Relaxed structures: Fm-3m Pb(100) on Pmc21 AlInN2(100) [wurtzite (11-20)]

5 cells of Pb(100) on 2 of AlInN2(100), with [031] along [01-1]; the film is strained by +3.9% and −3.2% in the plane and −0.3% along its normal. The learned potential PET-MAD placed the film on the substrate, for up to three pairs of terminations. DFT then relaxed up to 6 Å on each side of the interface, with the rest of the substrate held and the rest of the film rigid, and the same atoms of each slab alone.

The interface (Al24In24N48Pb25), relaxed in r2SCAN+rVV10:
121
Lattice="5.3682 5.7621 0 -5.3682 5.7621 0 0 0 44.8" pbc="T T F"
N 1.823 2.096 7.082
N -0.86 3.668 7.08
N 1.823 7.858 7.082
N -0.86 9.431 7.08
Al 0.074 2.176 7.395
Al -2.609 3.588 7.396
Al 2.759 3.588 7.396
Al 0.074 7.938 7.395
In -0.026 4.79 8.667
In -2.71 6.738 8.666
In 2.658 6.738 8.666
In -0.026 10.552 8.667
N -0.536 1.093 8.788
N -3.219 4.671 8.789
N 2.15 4.671 8.789
N -0.536 6.856 8.788
Al 0.015 1.969 10.424
N 1.902 2.084 10.376
N -0.781 3.679 10.375
Al -2.668 3.794 10.424
Al 2.7 3.794 10.424
Al 0.015 7.731 10.424
N 1.902 7.846 10.376
N -0.781 9.441 10.375
N -0.499 1.093 12.037
N -3.183 4.669 12.037
In 0.004 4.748 12.037
N 2.185 4.669 12.037
In -2.68 6.776 12.037
In 2.688 6.776 12.037
N -0.499 6.855 12.037
In 0.004 10.511 12.037
Al 0.011 1.957 13.681
N 1.888 2.109 13.681
N -0.796 3.653 13.681
Al -2.673 3.805 13.681
Al 2.695 3.805 13.681
Al 0.011 7.719 13.681
N 1.888 7.871 13.681
N -0.796 9.415 13.681
N -0.499 1.093 15.325
N -3.183 4.669 15.325
In 0.004 4.748 15.325
N 2.185 4.669 15.325
In -2.68 6.776 15.325
In 2.688 6.776 15.325
N -0.499 6.855 15.325
In 0.004 10.511 15.325
Al 0.011 1.957 16.969
N 1.888 2.109 16.969
N -0.796 3.653 16.969
Al -2.673 3.805 16.969
Al 2.695 3.805 16.969
Al 0.011 7.719 16.969
N 1.888 7.871 16.969
N -0.796 9.415 16.969
N -0.499 1.093 18.613
N -3.183 4.669 18.613
In 0.004 4.748 18.613
N 2.185 4.669 18.613
In -2.68 6.776 18.613
In 2.688 6.776 18.613
N -0.499 6.855 18.613
In 0.004 10.511 18.613
Al 0.011 1.957 20.257
N 1.888 2.109 20.257
N -0.796 3.653 20.257
Al -2.673 3.805 20.257
Al 2.695 3.805 20.257
Al 0.011 7.719 20.257
N 1.888 7.871 20.257
N -0.796 9.415 20.257
N -0.513 1.078 21.875
N -3.202 4.676 21.871
In -0.016 4.737 21.935
N 2.167 4.669 21.885
In -2.7 6.777 21.92
N -0.521 6.837 21.861
In 2.676 6.769 21.907
In -0.014 10.499 21.931
Al -0.023 1.928 23.514
Al -2.701 3.82 23.5
Al 2.665 3.815 23.524
Al -0.03 7.683 23.493
N 1.853 2.118 23.585
N -0.829 3.622 23.575
N 1.848 7.885 23.552
N -0.831 9.384 23.572
N -0.591 0.967 25.049
N -3.289 4.754 25.027
N -0.586 6.707 25.009
N 2.086 4.744 25.073
In 2.624 6.82 25.217
In -0.067 4.61 25.343
In -2.729 6.817 25.259
In -0.058 10.396 25.311
Pb 0.13 7.618 27.029
Pb -2.656 3.915 27.114
Pb -0.186 1.888 27.156
Pb 2.889 4.215 27.221
Pb -2.652 6.882 28.449
Pb 2.832 6.7 30.278
Pb -4.838 5.383 30.399
Pb 1.644 3.443 30.501
Pb -1.498 4.281 30.51
Pb -0.268 7.93 30.525
Pb -0.441 2.15 32.733
Pb 3.854 4.455 32.733
Pb 0.633 5.608 32.733
Pb -2.588 6.76 32.733
Pb 1.706 9.065 32.733
Pb 1.703 3.3 35.277
Pb -1.518 4.452 35.277
Pb -4.739 5.605 35.277
Pb 2.776 6.757 35.277
Pb -0.445 7.91 35.277
Pb -0.442 2.147 37.618
Pb 3.853 4.451 37.618
Pb 0.632 5.604 37.618
Pb -2.589 6.756 37.618
Pb 1.705 9.061 37.618

The strained slab of Fm-3m Pb(100) alone (Pb25), relaxed in r2SCAN+rVV10:
25
Lattice="5.3682 5.7621 0 -5.3682 5.7621 0 0 0 23.04" pbc="T T F"
Pb -0.494 2.02 6.891
Pb 3.817 4.366 6.873
Pb 0.607 5.544 6.886
Pb -2.624 6.676 6.896
Pb 1.653 8.939 6.879
Pb 1.661 3.218 9.113
Pb -1.556 4.353 9.106
Pb -4.774 5.495 9.123
Pb 2.739 6.657 9.139
Pb -0.486 7.827 9.133
Pb -0.479 2.052 11.527
Pb 3.815 4.357 11.527
Pb 0.594 5.509 11.527
Pb -2.627 6.662 11.527
Pb 1.668 8.966 11.527
Pb 1.664 3.201 14.072
Pb -1.557 4.354 14.072
Pb -4.778 5.506 14.072
Pb 2.738 6.659 14.072
Pb -0.483 7.811 14.072
Pb -0.481 2.048 16.413
Pb 3.814 4.353 16.413
Pb 0.593 5.505 16.413
Pb -2.628 6.658 16.413
Pb 1.667 8.963 16.413

The interface (Al24In24N48Pb25), relaxed in r2SCAN+rVV10:
121
Lattice="5.3682 5.7621 0 -5.3682 5.7621 0 0 0 43.2" pbc="T T F"
N -0.557 1.071 6.538
N -3.243 4.695 6.54
N 2.125 4.695 6.54
N -0.557 6.833 6.538
In 0.07 4.851 6.577
In -2.613 6.677 6.58
In 2.756 6.677 6.58
In 0.07 10.613 6.577
Al -0.011 1.952 8.099
N 1.869 2.113 8.084
N -0.814 3.653 8.083
Al -2.695 3.813 8.1
Al 2.674 3.813 8.1
Al -0.011 7.714 8.099
N 1.869 7.875 8.084
N -0.813 9.415 8.083
N -0.51 1.095 9.766
N -3.193 4.669 9.767
N 2.176 4.669 9.767
In -0.009 4.753 9.763
In -2.694 6.772 9.762
In 2.675 6.772 9.762
N -0.51 6.857 9.766
In -0.009 10.515 9.763
Al 0.011 1.957 11.399
N 1.888 2.109 11.399
N -0.796 3.653 11.399
Al -2.673 3.805 11.399
Al 2.695 3.805 11.399
Al 0.011 7.719 11.399
N 1.888 7.871 11.399
N -0.796 9.415 11.399
N -0.499 1.093 13.043
N -3.183 4.669 13.043
In 0.004 4.748 13.043
N 2.185 4.669 13.043
In -2.68 6.776 13.043
In 2.688 6.776 13.043
N -0.499 6.855 13.043
In 0.004 10.511 13.043
Al 0.011 1.957 14.687
N 1.888 2.109 14.687
N -0.796 3.653 14.687
Al -2.673 3.805 14.687
Al 2.695 3.805 14.687
Al 0.011 7.719 14.687
N 1.888 7.871 14.687
N -0.796 9.415 14.687
N -0.499 1.093 16.331
N -3.183 4.669 16.331
In 0.004 4.748 16.331
N 2.185 4.669 16.331
In -2.68 6.776 16.331
In 2.688 6.776 16.331
N -0.499 6.855 16.331
In 0.004 10.511 16.331
Al 0.011 1.957 17.975
N 1.888 2.109 17.975
N -0.796 3.653 17.975
Al -2.673 3.805 17.975
Al 2.695 3.805 17.975
Al 0.011 7.719 17.975
N 1.888 7.871 17.975
N -0.796 9.415 17.975
N -0.499 1.093 19.619
N -3.183 4.669 19.619
In 0.004 4.748 19.619
N 2.185 4.669 19.619
In -2.68 6.776 19.619
In 2.688 6.776 19.619
N -0.499 6.855 19.619
In 0.004 10.511 19.619
Al 0.008 1.958 21.246
Al -2.68 3.8 21.234
Al 0.015 7.733 21.236
N 1.893 2.096 21.281
N -0.795 3.66 21.272
Al 2.703 3.795 21.25
N 1.899 7.855 21.284
N -0.785 9.436 21.283
N -3.255 4.703 22.831
N -0.521 6.828 22.825
N -0.549 1.092 22.875
N 2.182 4.657 22.898
In 0.008 4.759 22.935
In -2.701 6.776 22.979
In 2.653 6.756 22.984
In -0.057 10.512 23.009
Al -2.704 3.744 24.313
Al -0.048 2.088 24.394
Al 0.016 7.662 24.427
Al 2.697 3.707 24.463
N 1.773 2.119 24.567
N -0.899 3.719 24.557
N 1.851 7.899 24.618
N -0.844 9.296 24.576
Pb -0.685 5.418 26.427
Pb -3.692 6.693 26.716
Pb 3.367 7.385 26.682
Pb 0.068 9.562 26.835
Pb 2.202 4.527 27.205
Pb -2.611 4.331 29.201
Pb 0.426 3.041 29.34
Pb -1.68 7.835 29.291
Pb 1.464 6.782 29.354
Pb 4.743 5.595 29.559
Pb -1.767 2.123 31.71
Pb 2.528 4.428 31.71
Pb -0.693 5.58 31.71
Pb -3.914 6.732 31.71
Pb 0.381 9.037 31.71
Pb 0.377 3.272 34.254
Pb -2.844 4.425 34.254
Pb 4.672 5.577 34.254
Pb 1.451 6.73 34.254
Pb -1.77 7.882 34.254
Pb -1.768 2.119 36.595
Pb 2.527 4.424 36.595
Pb -0.694 5.576 36.595
Pb -3.915 6.729 36.595
Pb 0.38 9.034 36.595
